Relaxed structures: F-43m TiPtGe(110) on Pm-3m LaAlO3(110)

3 cells of TiPtGe(110) on 4 of LaAlO3(110), with [1-1-2] along [001]; the film is strained by +3.8% and +3.8% in the plane and −3.5% along its normal. The learned potential PET-MAD placed the film on the substrate, for up to three pairs of terminations. DFT then relaxed up to 6 Å on each side of the interface, with the rest of the substrate held and the rest of the film rigid, and the same atoms of each slab alone.

The interface (28 Al, 33 Ge, 28 La, 84 O, 33 Pt and 33 Ti atoms), relaxed in r2SCAN+rVV10:
239
Lattice="7.5497 0 0 0 10.6769 0 0 0 53.76" pbc="T T F"
O 1.888 4.324 6.939
O 5.663 4.324 6.939
O 1.888 9.662 6.939
O 5.663 9.662 6.939
O 0.001 2.528 7.84
O 3.776 2.528 7.84
O 0.001 7.867 7.84
O 3.776 7.867 7.84
La 0.001 5.275 7.904
La 3.776 5.275 7.904
La 0.001 10.613 7.904
La 3.776 10.613 7.904
Al 1.889 2.824 8.013
Al 5.664 2.824 8.013
Al 1.889 8.163 8.013
Al 5.664 8.163 8.013
O 1.889 1.278 9.148
O 5.664 1.278 9.148
O 1.889 6.617 9.148
O 5.664 6.617 9.148
O 1.887 3.895 9.465
O 5.662 3.895 9.465
O 1.887 9.234 9.465
O 5.662 9.234 9.465
O 0 0.019 10.624
Al 1.888 0.003 10.623
O 3.775 0.019 10.624
Al 5.663 0.003 10.623
La 3.773 2.647 10.649
La 7.548 2.647 10.649
Al 1.888 5.342 10.623
Al 5.663 5.342 10.623
O 0 5.357 10.624
O 3.775 5.357 10.624
La 3.773 7.986 10.649
La 7.548 7.986 10.649
O 1.888 1.38 11.917
O 5.663 1.38 11.917
O 1.888 6.718 11.917
O 5.663 6.718 11.917
O 1.89 4.064 12.032
O 5.664 4.064 12.032
O 1.89 9.403 12.032
O 5.664 9.403 12.032
La 0 0 13.299
La 3.775 0 13.299
O 0 2.669 13.299
Al 1.887 2.669 13.299
O 3.775 2.669 13.299
Al 5.662 2.669 13.299
La 0 5.338 13.299
La 3.775 5.338 13.299
O 0 8.008 13.299
Al 1.887 8.008 13.299
O 3.775 8.008 13.299
Al 5.662 8.008 13.299
O 1.887 1.335 14.634
O 5.662 1.335 14.634
O 1.887 4.004 14.634
O 5.662 4.004 14.634
O 1.887 6.673 14.634
O 5.662 6.673 14.634
O 1.887 9.342 14.634
O 5.662 9.342 14.634
O 0 0 15.969
Al 1.887 0 15.969
O 3.775 0 15.969
Al 5.662 0 15.969
La 0 2.669 15.969
La 3.775 2.669 15.969
O 0 5.338 15.969
Al 1.887 5.338 15.969
O 3.775 5.338 15.969
Al 5.662 5.338 15.969
La 0 8.008 15.969
La 3.775 8.008 15.969
O 1.887 1.335 17.303
O 5.662 1.335 17.303
O 1.887 4.004 17.303
O 5.662 4.004 17.303
O 1.887 6.673 17.303
O 5.662 6.673 17.303
O 1.887 9.342 17.303
O 5.662 9.342 17.303
La 0 0 18.638
La 3.775 0 18.638
O 0 2.669 18.638
Al 1.887 2.669 18.638
O 3.775 2.669 18.638
Al 5.662 2.669 18.638
La 0 5.338 18.638
La 3.775 5.338 18.638
O 0 8.008 18.638
Al 1.887 8.008 18.638
O 3.775 8.008 18.638
Al 5.662 8.008 18.638
O 1.865 4.046 19.898
O 5.686 4.069 19.904
O 1.833 1.316 19.965
O 5.713 1.363 20.042
O 1.868 6.708 20.008
O 5.678 6.735 20.035
O 1.862 9.316 20.044
O 5.692 9.366 19.971
O 3.771 0.018 21.21
O 3.771 5.377 21.217
Al 1.924 0.005 21.344
La 0.022 2.685 21.266
La 3.774 2.66 21.329
Al 1.918 5.333 21.271
Al 5.634 5.338 21.315
O 0.007 5.395 21.319
La 3.747 7.987 21.328
La 7.531 7.989 21.297
Al 5.621 10.657 21.349
O 0.001 10.603 21.436
O 1.944 3.928 22.451
O 5.62 3.904 22.48
O 1.962 1.321 22.633
O 5.457 9.296 22.657
O 5.6 1.191 22.836
O 5.543 6.622 22.774
O 1.979 6.678 22.783
O 2.066 9.385 22.876
O 7.536 2.603 23.716
O 7.484 8.002 23.832
La 0.022 0.066 23.929
Al 5.718 2.766 23.945
La 0.138 5.273 23.868
Al 5.646 8.057 23.931
O 3.844 2.65 23.96
Al 1.867 2.689 23.96
La 3.701 5.182 24.084
Al 1.802 8.041 24.137
La 3.766 0.147 24.184
O 3.781 7.737 24.446
O 1.808 4.16 24.938
O 5.86 4.372 24.99
O 1.863 1.297 25.191
O 5.461 9.16 25.414
Ti 3.801 8.051 26.455
Ge 1.309 6.342 26.637
Pt 1.47 9.018 26.649
Ti 1.187 0.856 26.841
Pt 6.274 1.701 26.831
Ti 6.165 4.325 26.823
Ge 6.523 9.817 26.894
Ge 4.03 2.83 27.135
Pt 3.818 5.483 27.106
Ti 0.123 7.985 28.72
Ti 5.003 0.791 28.839
Pt 2.544 1.758 28.812
Ge 0.069 2.689 28.789
Ti 2.443 4.403 28.804
Pt 0.082 5.341 28.782
Ge 5.277 6.367 28.847
Pt 5.134 8.908 28.756
Ge 2.658 9.767 28.757
Ti 1.276 0.834 30.819
Pt 6.352 1.752 30.828
Ge 3.897 2.711 30.827
Ti 6.34 4.409 30.786
Pt 3.848 5.337 30.812
Ge 1.384 6.259 30.812
Ti 3.82 7.973 30.787
Pt 1.347 8.876 30.802
Ge 6.421 9.781 30.809
Ti 5.075 0.848 32.83
Pt 2.587 1.759 32.831
Ge 0.112 2.678 32.831
Ti 2.558 4.407 32.83
Pt 0.071 5.318 32.831
Ge 5.145 6.237 32.831
Ti 0.042 7.966 32.83
Pt 5.104 8.877 32.831
Ge 2.629 9.796 32.831
Ti 1.3 0.848 34.856
Pt 6.362 1.759 34.858
Ge 3.887 2.678 34.857
Ti 6.333 4.407 34.856
Pt 3.846 5.318 34.858
Ge 1.37 6.237 34.857
Ti 3.817 7.966 34.856
Pt 1.329 8.877 34.858
Ge 6.404 9.796 34.857
Ti 5.075 0.848 36.883
Pt 2.587 1.759 36.884
Ge 0.112 2.678 36.883
Ti 2.558 4.407 36.883
Pt 0.071 5.318 36.884
Ge 5.145 6.237 36.883
Ti 0.042 7.966 36.883
Pt 5.104 8.877 36.884
Ge 2.629 9.796 36.883
Ti 1.3 0.848 38.909
Pt 6.362 1.759 38.91
Ge 3.887 2.678 38.91
Ti 6.333 4.407 38.909
Pt 3.846 5.318 38.91
Ge 1.37 6.237 38.91
Ti 3.817 7.966 38.909
Pt 1.329 8.877 38.91
Ge 6.404 9.796 38.91
Ti 5.075 0.848 40.935
Pt 2.587 1.759 40.937
Ge 0.112 2.678 40.936
Ti 2.558 4.407 40.935
Pt 0.071 5.318 40.937
Ge 5.145 6.237 40.936
Ti 0.042 7.966 40.935
Pt 5.104 8.877 40.937
Ge 2.629 9.796 40.936
Ge 3.892 2.68 42.945
Ge 1.375 6.239 42.945
Ge 6.409 9.797 42.945
Ti 1.308 0.851 42.954
Pt 6.37 1.764 42.961
Ti 6.341 4.409 42.954
Pt 3.853 5.323 42.961
Ti 3.825 7.968 42.954
Pt 1.337 8.882 42.961
Ge 0.147 2.697 44.929
Ge 5.18 6.256 44.929
Ge 2.663 9.815 44.929
Ti 5.05 0.824 44.973
Pt 2.581 1.751 44.984
Ti 2.533 4.383 44.973
Pt 0.064 5.309 44.984
Ti 0.017 7.942 44.973
Pt 5.097 8.868 44.984
Pt 6.375 1.756 46.833
Pt 3.858 5.315 46.833
Pt 1.342 8.874 46.833
Ti 1.21 0.771 46.887
Ge 4.015 2.756 46.88
Ti 6.243 4.33 46.887
Ge 1.498 6.315 46.88
Ti 3.726 7.889 46.887
Ge 6.532 9.874 46.88

The strained slab of F-43m TiPtGe(110) alone (33 Ge, 33 Pt and 33 Ti atoms), relaxed in r2SCAN+rVV10:
99
Lattice="7.5497 0 0 0 10.6769 0 0 0 33.6" pbc="T T F"
Ti 1.228 0.809 6.74
Ti 6.264 4.372 6.738
Ti 3.735 7.922 6.743
Ge 4.017 2.781 6.788
Pt 3.885 5.358 6.849
Ge 1.487 6.331 6.778
Pt 1.369 8.916 6.85
Ge 6.535 9.901 6.793
Pt 6.405 1.802 6.85
Ti 5.023 0.822 8.709
Pt 2.559 1.744 8.695
Ge 0.131 2.699 8.744
Ti 2.506 4.381 8.711
Pt 0.04 5.303 8.698
Ge 5.162 6.257 8.742
Ti 7.54 7.938 8.711
Pt 5.074 8.862 8.693
Ge 2.646 9.816 8.742
Ti 1.268 0.835 10.73
Pt 6.347 1.755 10.748
Ge 3.878 2.679 10.736
Ti 6.301 4.394 10.731
Pt 3.831 5.315 10.748
Ge 1.362 6.238 10.736
Ti 3.785 7.953 10.73
Pt 1.315 8.873 10.748
Ge 6.395 9.796 10.735
Ti 5.058 0.844 12.759
Pt 2.571 1.754 12.761
Ge 0.096 2.674 12.76
Ti 2.542 4.403 12.759
Pt 0.055 5.313 12.761
Ge 5.129 6.232 12.76
Ti 0.025 7.962 12.759
Pt 5.088 8.872 12.761
Ge 2.612 9.791 12.76
Ti 1.284 0.844 14.785
Pt 6.346 1.754 14.787
Ge 3.871 2.674 14.786
Ti 6.317 4.403 14.785
Pt 3.829 5.313 14.787
Ge 1.354 6.232 14.786
Ti 3.8 7.962 14.785
Pt 1.313 8.872 14.787
Ge 6.387 9.791 14.786
Ti 5.058 0.844 16.812
Pt 2.571 1.754 16.813
Ge 0.096 2.674 16.813
Ti 2.542 4.403 16.812
Pt 0.055 5.313 16.813
Ge 5.129 6.232 16.813
Ti 0.025 7.962 16.812
Pt 5.088 8.872 16.813
Ge 2.612 9.791 16.813
Ti 1.284 0.844 18.838
Pt 6.346 1.754 18.84
Ge 3.871 2.674 18.839
Ti 6.317 4.403 18.838
Pt 3.829 5.313 18.84
Ge 1.354 6.232 18.839
Ti 3.8 7.962 18.838
Pt 1.313 8.872 18.84
Ge 6.387 9.791 18.839
Ti 5.058 0.844 20.864
Pt 2.571 1.754 20.866
Ge 0.096 2.674 20.865
Ti 2.542 4.403 20.864
Pt 0.055 5.313 20.866
Ge 5.129 6.232 20.865
Ti 0.025 7.962 20.864
Pt 5.088 8.872 20.866
Ge 2.612 9.791 20.865
Ti 1.292 0.846 22.884
Pt 6.354 1.76 22.89
Ge 3.876 2.675 22.874
Ti 6.325 4.405 22.884
Pt 3.837 5.319 22.89
Ge 1.359 6.234 22.874
Ti 3.809 7.964 22.884
Pt 1.321 8.878 22.89
Ge 6.392 9.793 22.874
Ti 5.033 0.82 24.902
Pt 2.564 1.746 24.913
Ge 0.13 2.693 24.858
Ti 2.517 4.379 24.902
Pt 0.048 5.305 24.913
Ge 5.163 6.252 24.858
Ti 0 7.938 24.902
Pt 5.081 8.864 24.913
Ge 2.647 9.811 24.858
Ti 1.193 0.767 26.817
Pt 6.359 1.752 26.762
Ge 3.999 2.752 26.809
Ti 6.226 4.326 26.817
Pt 3.842 5.311 26.762
Ge 1.482 6.311 26.809
Ti 3.71 7.885 26.817
Pt 1.326 8.87 26.762
Ge 6.515 9.87 26.809
